Relaxed surfaces of Hf5CoSb2 (I4/mcm)

Miller indices refer to the conventional cell with roughly a = 10.8 Å, c = 5.5 Å. A slab's termination, or an adsorbate's site, needn't be the most stable one. Unless it was free, the lattice is the bulk crystal's, which may come from another functional.

A (100) slab (4 Co, 20 Hf and 8 Sb atoms), relaxed in RPBE:
32
Lattice="5.5439 0 0 0 11.0118 0 0 0 24.9633" pbc="T T F"
Hf 0 0.719 7.835
Sb 0 3.611 7.795
Sb 2.772 7.4 7.795
Hf 2.772 10.292 7.835
Hf 2.772 2.269 8.837
Hf 0 8.743 8.837
Hf 1.386 5.506 9.609
Hf 4.158 5.506 9.609
Co 1.386 0 9.855
Co 4.158 0 9.855
Hf 0 2.253 10.583
Hf 2.772 8.759 10.583
Sb 2.772 3.709 11.46
Sb 0 7.302 11.46
Hf 2.772 0.814 12.052
Hf 0 10.197 12.052
Hf 0 4.692 12.912
Hf 2.772 6.32 12.912
Sb 0 1.797 13.503
Sb 2.772 9.215 13.503
Hf 2.772 3.253 14.38
Hf 0 7.758 14.38
Co 1.386 5.506 15.108
Co 4.158 5.506 15.108
Hf 1.386 0 15.354
Hf 4.158 0 15.354
Hf 0 3.237 16.126
Hf 2.772 7.775 16.126
Hf 2.772 4.787 17.128
Hf 0 6.225 17.128
Sb 2.772 1.894 17.169
Sb 0 9.117 17.169

A (100) slab with O added as an adsorbate (8 Co, 40 Hf, 1 O and 16 Sb atoms), relaxed in RPBE with the first 32 atoms held:
65
Lattice="-11.0878 0 0 -5.5439 -11.0118 0 0 0 24.9633" pbc="T T F"
Sb -11.088 -7.4 6.545
Sb -5.544 -7.4 6.545
Sb -8.316 -3.611 6.545
Sb -2.772 -3.611 6.545
Hf -11.088 -10.292 6.585
Hf -5.544 -10.292 6.585
Hf -8.316 -0.719 6.585
Hf -2.772 -0.719 6.585
Hf -13.86 -8.743 7.587
Hf -8.316 -8.743 7.587
Hf -11.088 -2.269 7.587
Hf -5.544 -2.269 7.587
Hf -12.474 -5.506 8.359
Hf -9.702 -5.506 8.359
Hf -6.93 -5.506 8.359
Hf -4.158 -5.506 8.359
Co -9.702 0 8.605
Co -6.93 0 8.605
Co -4.158 0 8.605
Co -1.386 0 8.605
Hf -11.088 -8.759 9.333
Hf -5.544 -8.759 9.333
Hf -8.316 -2.253 9.333
Hf -2.772 -2.253 9.333
Sb -13.86 -7.302 10.21
Sb -8.316 -7.302 10.21
Sb -11.088 -3.709 10.21
Sb -5.544 -3.709 10.21
Hf -13.86 -10.197 10.802
Hf -8.316 -10.197 10.802
Hf -11.088 -0.814 10.802
Hf -5.544 -0.814 10.802
Hf -8.307 -4.694 11.648
Hf -11.074 -6.321 11.659
Hf -5.543 -6.328 11.669
Hf -2.765 -4.713 11.671
Sb -11.095 -9.209 12.244
Sb -8.319 -1.788 12.247
Sb -2.728 -1.81 12.244
Sb -5.55 -9.207 12.271
Hf -13.875 -7.775 13.125
Hf -8.294 -7.768 13.147
Hf -11.076 -3.253 13.125
Hf -5.516 -3.28 13.127
Co -6.972 -5.408 13.795
Co -12.457 -5.451 13.863
Co -9.703 -5.48 13.858
Co -4.16 -5.493 13.926
Hf -4.186 -0.052 14.028
Hf -15.248 -11.01 14.091
Hf -12.484 -10.999 14.099
Hf -6.94 -10.994 14.127
Hf -8.292 -3.303 14.835
Hf -11.078 -7.769 14.863
Hf -5.552 -7.801 14.94
Hf -2.75 -3.237 14.866
Hf -13.743 -6.249 15.82
Sb -8.526 -9.231 15.91
Sb -13.879 -9.133 15.932
Hf -8.246 -6.337 15.885
Hf -11.018 -4.799 15.911
Sb -11.067 -1.903 15.909
Sb -5.563 -1.919 15.89
Hf -5.527 -4.811 15.964
O -6.248 -6.609 16.607

A (100) slab with O added as an adsorbate (8 Co, 40 Hf, 1 O and 16 Sb atoms), relaxed in RPBE with the first 32 atoms held:
65
Lattice="-11.0878 0 0 -5.5439 -11.0118 0 0 0 24.9633" pbc="T T F"
Sb -11.088 -7.4 6.545
Sb -5.544 -7.4 6.545
Sb -8.316 -3.611 6.545
Sb -2.772 -3.611 6.545
Hf -11.088 -10.292 6.585
Hf -5.544 -10.292 6.585
Hf -8.316 -0.719 6.585
Hf -2.772 -0.719 6.585
Hf -13.86 -8.743 7.587
Hf -8.316 -8.743 7.587
Hf -11.088 -2.269 7.587
Hf -5.544 -2.269 7.587
Hf -12.474 -5.506 8.359
Hf -9.702 -5.506 8.359
Hf -6.93 -5.506 8.359
Hf -4.158 -5.506 8.359
Co -9.702 0 8.605
Co -6.93 0 8.605
Co -4.158 0 8.605
Co -1.386 0 8.605
Hf -11.088 -8.759 9.333
Hf -5.544 -8.759 9.333
Hf -8.316 -2.253 9.333
Hf -2.772 -2.253 9.333
Sb -13.86 -7.302 10.21
Sb -8.316 -7.302 10.21
Sb -11.088 -3.709 10.21
Sb -5.544 -3.709 10.21
Hf -13.86 -10.197 10.802
Hf -8.316 -10.197 10.802
Hf -11.088 -0.814 10.802
Hf -5.544 -0.814 10.802
Hf -11.104 -6.3 11.688
Hf -5.534 -6.319 11.677
Hf -8.3 -4.712 11.688
Hf -2.782 -4.693 11.677
Sb -11.099 -9.2 12.244
Sb -5.532 -9.225 12.231
Sb -8.304 -1.812 12.244
Sb -2.784 -1.787 12.231
Hf -8.337 -7.777 13.118
Hf -13.86 -7.707 13.14
Hf -5.544 -3.305 13.14
Hf -11.067 -3.235 13.118
Co -12.488 -5.485 13.907
Co -9.702 -5.506 13.908
Co -6.916 -5.526 13.907
Co -4.158 -5.506 13.983
Hf -9.697 -10.986 14.089
Hf -9.707 -0.025 14.089
Hf -6.93 0 14.054
Hf -1.386 0 14.065
Hf -5.586 -7.738 14.767
Hf -2.73 -3.274 14.767
Hf -11.096 -7.787 14.873
Hf -8.307 -3.224 14.873
Sb -13.838 -9.149 15.886
Sb -8.287 -9.123 15.916
Hf -8.327 -6.237 15.871
Hf -11.077 -4.775 15.871
Sb -11.117 -1.889 15.916
Sb -5.566 -1.863 15.886
Hf -13.916 -6.272 16.109
Hf -5.488 -4.74 16.109
O -4.158 -5.506 17.35
